Relaxed structures: P42/nmc HgI2(001) on Fmmm Cs2P3(001)

5 cells of HgI2(001) on 2 of Cs2P3(001), with [2-10] along [100]; the film is strained by +1.3% and −4.3% in the plane and +2.1% along its normal. The learned potential PET-MAD placed the film on the substrate, for up to three pairs of terminations. DFT then relaxed up to 6 Å on each side of the interface, with the rest of the substrate held and the rest of the film rigid, and the same atoms of each slab alone.

The interface (24 Cs, 20 Hg, 40 I and 36 P atoms), relaxed in r2SCAN+rVV10:
120
Lattice="-6.4676 6.849 0 -7.2529 -6.849 0 0 0 60.48" pbc="T T F"
Cs -7.056 -3.422 6.564
Cs -6.663 3.427 6.564
P -10.487 -3.421 7.948
P -3.627 -3.421 7.948
P -9.217 -4.757 9.024
P -4.905 -2.088 9.026
P -8.824 2.092 9.024
P -4.512 4.761 9.026
Cs -8.426 -1.41 10.106
Cs -1.566 -1.41 10.106
Cs -12.155 1.411 10.107
Cs -5.295 1.411 10.107
P -9.197 -4.754 11.166
P -4.923 -2.098 11.169
P -8.804 2.095 11.166
P -4.531 4.751 11.169
P -3.627 -3.425 12.258
P -3.234 3.424 12.258
Cs -7.057 -3.424 13.843
Cs -10.29 0 13.843
Cs -3.43 0 13.843
Cs -6.664 3.425 13.843
P -6.86 0 15.429
P 0 0 15.429
P -5.589 -1.346 16.515
P -8.131 1.346 16.515
P -1.271 1.346 16.515
P -5.196 5.503 16.515
Cs -5.164 -4.877 17.586
Cs -8.949 -1.972 17.586
Cs -2.088 -1.972 17.586
Cs -4.772 1.972 17.586
P -5.589 -1.346 18.658
P -8.131 1.346 18.658
P -1.271 1.346 18.658
P -5.196 5.503 18.658
P -6.86 0 19.744
P 0 0 19.744
Cs -7.057 -3.424 21.329
Cs -10.29 0 21.329
Cs -3.43 0 21.329
Cs -6.664 3.425 21.329
P -3.626 -3.424 22.914
P -3.234 3.424 22.914
P -9.06 -4.619 24.03
P -11.737 -2.047 24.036
P -4.961 -2.119 24.059
P -8.74 2.215 24.085
Cs -1.398 -1.196 24.991
Cs -5.28 1.41 25.023
Cs -8.462 -1.29 25.398
Cs -12.01 1.398 25.856
P -9.213 -4.744 26.145
P -4.729 -1.939 26.147
P -8.518 2.433 26.149
P -4.621 4.639 26.149
P -3.324 3.332 27.237
P -3.339 -3.048 27.289
I -9.589 0.389 28.701
Cs -7.458 -2.579 29.145
Cs -6.354 2.579 29.311
I -5.342 -0.416 31.428
I -6.248 -5.034 31.481
I -10.502 -3.065 31.477
I -7.56 5.197 31.522
Hg -7.744 0.412 32.589
Hg -10.195 1.198 33.051
Hg -7.987 -4.017 33.367
Hg -5.134 4.277 33.515
Hg -2.883 -1.281 33.596
I -6.451 2.269 34.79
I -4.145 -3.281 34.885
I -7.943 -1.752 34.87
I -12.003 -0.252 34.941
I -2.429 1.114 34.889
I -6.762 -4.508 37.665
I -5.154 -0.399 37.665
I -9.192 0.971 37.665
I -3.546 3.71 37.665
I -7.584 5.08 37.665
Hg -5.959 -2.453 39.428
Hg -9.997 -1.083 39.428
Hg -0.314 0.286 39.428
Hg -4.351 1.656 39.428
Hg -8.389 3.026 39.428
I -3.943 -3.147 41.271
I -7.981 -1.777 41.271
I -12.018 -0.408 41.271
I -2.336 0.962 41.271
I -6.373 2.332 41.271
I -6.761 -4.5 44.075
I -5.153 -0.391 44.075
I -9.191 0.979 44.075
I -3.546 3.719 44.075
I -7.583 5.089 44.075
Hg -8.785 -3.822 45.919
Hg -3.139 -1.082 45.919
Hg -7.177 0.287 45.919
Hg -11.214 1.657 45.919
Hg -5.569 4.397 45.919
I -3.934 -3.139 47.684
I -7.972 -1.769 47.684
I -12.009 -0.399 47.684
I -2.326 0.971 47.684
I -6.364 2.341 47.684
I -6.752 -4.517 50.398
I -5.144 -0.408 50.398
I -9.182 0.962 50.398
I -3.537 3.701 50.398
I -7.574 5.071 50.398
Hg -5.948 -2.469 52.158
Hg -9.985 -1.099 52.158
Hg -0.302 0.27 52.158
Hg -4.34 1.64 52.158
Hg -8.377 3.01 52.158
I -3.93 -3.149 54.005
I -7.967 -1.779 54.005
I -12.005 -0.409 54.005
I -2.322 0.96 54.005
I -6.359 2.33 54.005

The strained slab of P42/nmc HgI2(001) alone (20 Hg and 40 I atoms), relaxed in r2SCAN+rVV10:
60
Lattice="-6.4676 6.849 0 -7.2529 -6.849 0 0 0 35.84" pbc="T T F"
I -6.649 -4.501 6.597
I -10.67 -3.112 6.602
I -5.029 -0.38 6.593
I -9.075 0.997 6.593
I -7.457 5.096 6.603
Hg -8.623 -3.728 8.447
Hg -2.971 -0.986 8.438
Hg -7.019 0.379 8.427
Hg -11.061 1.762 8.437
Hg -5.401 4.493 8.449
I -3.818 -3.043 10.196
I -7.852 -1.675 10.196
I -11.888 -0.3 10.199
I -2.217 1.063 10.203
I -6.253 2.429 10.192
I -6.644 -4.425 12.907
I -10.681 -3.055 12.907
I -5.036 -0.315 12.907
I -9.074 1.054 12.907
I -7.466 5.164 12.907
Hg -7.449 -6.479 14.67
Hg -5.841 -2.37 14.67
Hg -9.879 -1 14.67
Hg -4.233 1.74 14.67
Hg -8.271 3.11 14.67
I -3.825 -3.064 16.514
I -7.863 -1.694 16.514
I -11.9 -0.324 16.514
I -2.218 1.046 16.514
I -6.255 2.415 16.514
I -6.643 -4.417 19.317
I -10.68 -3.047 19.317
I -5.035 -0.307 19.317
I -9.073 1.063 19.317
I -7.465 5.172 19.317
Hg -8.667 -3.739 21.161
Hg -3.021 -0.999 21.161
Hg -7.059 0.371 21.161
Hg -11.096 1.741 21.161
Hg -5.451 4.48 21.161
I -3.816 -3.055 22.926
I -7.854 -1.685 22.926
I -11.891 -0.315 22.926
I -2.208 1.054 22.926
I -6.246 2.424 22.926
I -6.634 -4.434 25.64
I -10.672 -3.064 25.64
I -5.027 -0.325 25.64
I -9.064 1.045 25.64
I -7.456 5.155 25.64
Hg -7.437 -6.495 27.4
Hg -5.83 -2.386 27.4
Hg -9.867 -1.016 27.4
Hg -4.222 1.724 27.4
Hg -8.259 3.094 27.4
I -3.811 -3.066 29.247
I -7.849 -1.696 29.247
I -11.887 -0.326 29.247
I -2.204 1.044 29.247
I -6.241 2.414 29.247
